Relaxed surfaces of Ge3CdZn2P4As2 (Fdd2)

Miller indices refer to the conventional cell with roughly a = 8.0 Å, b = 23.8 Å, c = 10.9 Å. A slab's termination, or an adsorbate's site, needn't be the most stable one. Unless it was free, the lattice is the bulk crystal's, which may come from another functional.

A (100) slab (12 As, 6 Cd, 18 Ge, 24 P and 12 Zn atoms), relaxed in r2SCAN:
72
Lattice="10.9244 0 0 -5.4622 11.9084 0 0 0 24.5582" pbc="T T F"
P 9.267 0.142 6.799
As 4.375 3.739 6.856
P -1.302 7.82 7.09
As 4.2 8.237 7.115
P -1.411 4.049 7.366
P -1.217 11.848 7.366
Cd 3.04 5.865 7.591
Ge 3.168 1.97 7.71
Ge 2.938 10.226 7.72
Zn 8.319 2.01 7.804
Ge -2.45 6.056 7.834
Zn -2.318 9.772 7.803
Cd 10.619 0.007 9.016
P 6.546 5.88 9.053
Zn -0.019 7.973 9.103
Ge -0.032 4.027 9.247
As 1.352 2.03 9.274
Zn 5.277 3.844 9.252
Ge 5.321 7.879 9.251
As -4.179 9.846 9.342
P 1.306 9.955 9.326
P 1.251 5.987 9.398
Ge -0.063 11.876 9.382
P 6.691 1.934 9.476
Cd 8.023 5.935 11.18
P 4.018 7.858 11.228
As -1.398 8.09 11.186
P 3.944 0.035 11.251
Ge 8.099 1.901 11.348
As -1.361 3.833 11.282
P 3.97 4.025 11.267
Ge 2.605 5.955 11.322
Zn 2.726 9.842 11.256
P 3.96 11.877 11.332
Zn 2.672 2.021 11.399
Ge -2.851 10.025 11.373
Ge 10.799 0.001 13.237
Ge 5.342 4.07 13.185
P 1.228 5.923 13.227
Ge -0.094 7.855 13.21
Zn 5.403 7.976 13.159
P 1.287 1.904 13.33
Zn -0.005 3.888 13.302
P 6.675 5.99 13.307
As 1.37 9.787 13.276
P -4.224 9.979 13.291
As 6.796 2.136 13.372
Cd -0.17 11.889 13.378
P -1.503 7.888 15.082
P 9.444 0.033 15.16
As 4.014 3.892 15.217
P -1.425 4.001 15.233
Ge 8.13 5.921 15.176
Ge 2.589 1.925 15.307
As 4.083 7.985 15.285
Zn -2.916 9.798 15.306
Ge 2.699 9.981 15.311
Zn 8.174 2.018 15.455
Cd 2.426 5.961 15.542
P -1.647 11.834 15.505
Ge 5.743 0.101 16.724
Zn 5.875 3.818 16.756
Ge 0.207 4.271 16.839
Ge 5.899 7.924 16.849
Zn 0.125 7.964 16.754
Cd -5.153 11.82 16.968
P 6.976 5.893 17.192
P 1.321 10.003 17.192
As 1.468 2.282 17.443
P 6.892 1.865 17.468
As -3.818 9.693 17.702
P 1.074 6.096 17.76

A (011) slab (12 As, 6 Cd, 18 Ge, 24 P and 12 Zn atoms), relaxed in r2SCAN with the first 24 atoms held:
72
Lattice="7.953 0 0 0 13.1014 0 0 0 28.0723" pbc="T T F"
P 1.943 2.023 12.155
As 5.956 2.25 12.193
P 4.022 8.574 12.155
As 0.009 8.801 12.193
Ge 3.977 6.254 12.627
Ge 1.988 12.805 12.627
Cd 0 6.238 12.663
Cd 5.965 12.788 12.663
P 2.107 5.602 13.886
P 5.846 5.725 13.942
P 3.858 12.153 13.886
P 0.118 12.276 13.942
Zn 1.899 3.257 14.189
Zn 4.066 9.808 14.189
Ge 5.987 3.421 14.301
Ge 7.93 9.971 14.301
As 3.968 2.644 15.379
As 1.997 9.195 15.379
P 7.908 2.821 15.525
P 6.01 9.372 15.525
Ge 3.999 0.283 15.866
Zn 7.864 0.474 15.917
Ge 1.966 6.834 15.866
Zn 6.054 7.025 15.917
As 2.982 4.705 7.004
As 2.983 11.255 7.004
P 5.285 4.316 7.25
P 0.68 10.867 7.25
Cd 1.837 2.511 7.806
Cd 4.128 9.062 7.806
Ge 5.646 2.298 8.195
Ge 0.319 8.849 8.195
P 7.72 1.427 8.805
P 6.198 7.978 8.805
P 3.791 1.33 9.006
P 2.174 7.88 9.006
Ge 2.259 5.548 9.245
Zn 5.995 5.567 9.193
Ge 3.706 12.099 9.245
Zn 7.922 12.118 9.193
As 0.137 4.959 10.321
As 5.828 11.51 10.321
P 4.087 5.088 10.597
P 1.878 11.638 10.597
Ge 0.025 2.601 10.904
Ge 5.939 9.152 10.904
Zn 3.884 2.746 10.998
Zn 2.081 9.296 10.998
P 0.033 6.331 17.113
P 5.932 12.882 17.113
As 1.965 0.036 17.172
As 4 6.587 17.172
Cd 3.959 3.992 17.59
Ge 7.91 4.019 17.592
Cd 2.006 10.543 17.59
Ge 6.008 10.569 17.592
P 6.092 3.286 18.862
P 1.819 3.43 18.854
P 7.826 9.836 18.862
P 4.145 9.981 18.854
Zn 5.731 0.908 19.23
Zn 0.234 7.459 19.23
Ge 1.99 1.156 19.39
Ge 3.975 7.706 19.39
Ge 5.094 4.804 20.265
Zn 2.522 5.103 20.276
Ge 0.871 11.354 20.265
Zn 3.443 11.653 20.276
As 7.861 0.402 20.449
As 6.057 6.953 20.449
P 3.866 0.749 20.668
P 2.099 7.3 20.668

A (132) slab (24 As, 12 Cd, 36 Ge, 48 P and 24 Zn atoms), relaxed in r2SCAN with the first 48 atoms held:
144
Lattice="16.6423 0 0 5.6706 15.8735 0 0 0 24.4421" pbc="T T F"
As 2.653 0.415 11.106
As 8.235 4.368 11.115
Zn 15.186 6.472 11.118
Zn 9.651 2.354 11.206
P 11.859 3.226 11.194
Ge 5.9 3.769 11.165
Ge 2.276 5.132 11.25
P 4.571 5.713 11.213
Zn 11.624 7.881 11.205
P 13.92 8.506 11.241
Ge 7.854 9.101 11.25
P 10.128 9.756 11.169
Ge 6.004 15.636 11.187
Cd 13.314 1.173 11.278
As 15.821 1.885 11.254
P 17.493 6.996 11.311
Ge 4.256 10.489 11.271
Zn 17.245 11.701 11.292
P 19.52 12.399 11.285
Cd 13.406 13.078 11.278
As 15.917 13.776 11.263
Ge 9.845 14.419 11.293
P 12.047 15.198 11.261
P 6.526 11.031 11.377
Ge 12.439 4.371 13.146
As 14.759 5.024 13.065
Ge 18.007 8.378 13.123
As 3.699 8.977 13.073
Zn 10.651 11.08 13.076
P 5.592 14.365 13.127
P 9.314 1.134 13.244
Cd 3.2 1.814 13.236
As 5.711 2.511 13.221
P 1.841 3.933 13.219
Cd 8.778 5.782 13.236
As 11.285 6.494 13.212
Zn 5.115 6.963 13.164
P 7.323 7.835 13.152
Ge 14.382 9.741 13.208
P 16.678 10.321 13.172
Zn 7.089 12.49 13.163
P 9.385 13.114 13.199
Ge 19.961 13.709 13.208
Ge 16.363 15.098 13.229
Zn 7.039 0.436 13.251
Ge 16.281 3.155 13.251
P 12.958 11.605 13.269
P 18.632 15.64 13.336
As 6.315 11.127 6.732
As 17.43 6.93 6.831
As 8.566 4.824 6.997
P 2.535 0.676 7.083
P 4.437 6.177 7.121
P 9.97 10.113 7.086
P 15.652 1.956 7.239
As 14.084 8.605 7.157
P 19.306 12.428 7.231
P 12.078 15.371 7.207
P 15.751 13.799 7.269
P 12.045 3.27 7.373
Cd 6.098 4.269 7.6
Cd 11.477 8.174 7.564
Ge 15.261 6.63 7.744
Zn 7.831 9.45 7.715
Ge 4.24 10.776 7.675
Zn 13.417 13.538 7.694
Zn 9.839 14.945 7.707
Ge 0.482 0.283 7.821
Zn 9.726 2.852 7.809
Ge 2.451 5.486 7.769
Ge 13.491 1.579 7.905
Ge 17.145 12.088 7.919
Zn 3.132 1.843 9.114
Cd 17.956 8.319 9.145
Ge 10.501 10.969 9.133
As 12.839 11.673 9.126
Cd 6.855 12.285 9.134
As 18.449 15.597 9.13
Ge 6.779 0.5 9.226
Zn 16.196 3.265 9.218
Ge 8.793 5.805 9.185
P 5.456 14.464 9.239
Ge 16.072 15.091 9.199
P 9.075 1.133 9.27
P 5.421 2.44 9.274
P 1.831 3.874 9.314
Ge 12.357 4.539 9.312
P 14.674 5.081 9.297
Zn 5.166 6.981 9.27
P 7.409 7.759 9.331
As 3.821 9.103 9.318
Ge 14.308 9.787 9.298
As 9.348 13.112 9.277
Zn 19.89 13.636 9.258
P 11.055 6.459 9.371
P 16.574 10.439 9.353
P 15.746 1.787 15.09
P 12.004 3.076 15.099
P 4.748 5.678 15.134
Ge 7.979 8.977 15.099
As 10.276 9.654 15.076
As 6.665 11.039 15.124
Zn 17.188 11.585 15.146
P 19.444 12.495 15.14
As 15.805 13.623 15.103
P 12.163 14.922 15.118
Zn 6.079 15.669 15.082
P 2.715 0.279 15.211
Zn 13.415 1.151 15.223
Ge 6.185 3.809 15.227
Zn 2.477 5.076 15.204
As 17.757 7.089 15.174
P 13.961 8.525 15.195
Ge 13.469 12.925 15.213
Ge 9.903 14.335 15.163
Ge 9.723 2.393 15.253
P 8.426 4.367 15.307
Ge 11.733 7.705 15.282
Cd 4.162 10.35 15.314
Cd 15.219 6.318 15.366
Ge 3.286 2.042 16.487
Zn 7.139 0.728 16.602
Ge 16.275 3.407 16.64
Ge 5.313 7.331 16.59
Ge 7.265 12.735 16.63
Zn 12.678 4.734 16.664
Zn 9.153 6.112 16.668
Ge 18.371 8.814 16.699
Zn 14.804 10.162 16.7
Ge 20.105 14.118 16.657
Cd 11.012 11.342 16.932
Cd 16.486 15.438 16.894
P 1.874 3.721 17.132
P 7.494 7.826 17.077
As 5.52 2.516 17.203
P 11.357 6.59 17.242
P 9.378 13.325 17.214
P 9.227 1.457 17.282
P 17.077 10.509 17.303
As 5.74 14.425 17.313
As 13.451 12.033 17.45
As 13.316 0.063 17.52
P 14.891 4.884 17.522
P 3.901 8.886 17.501
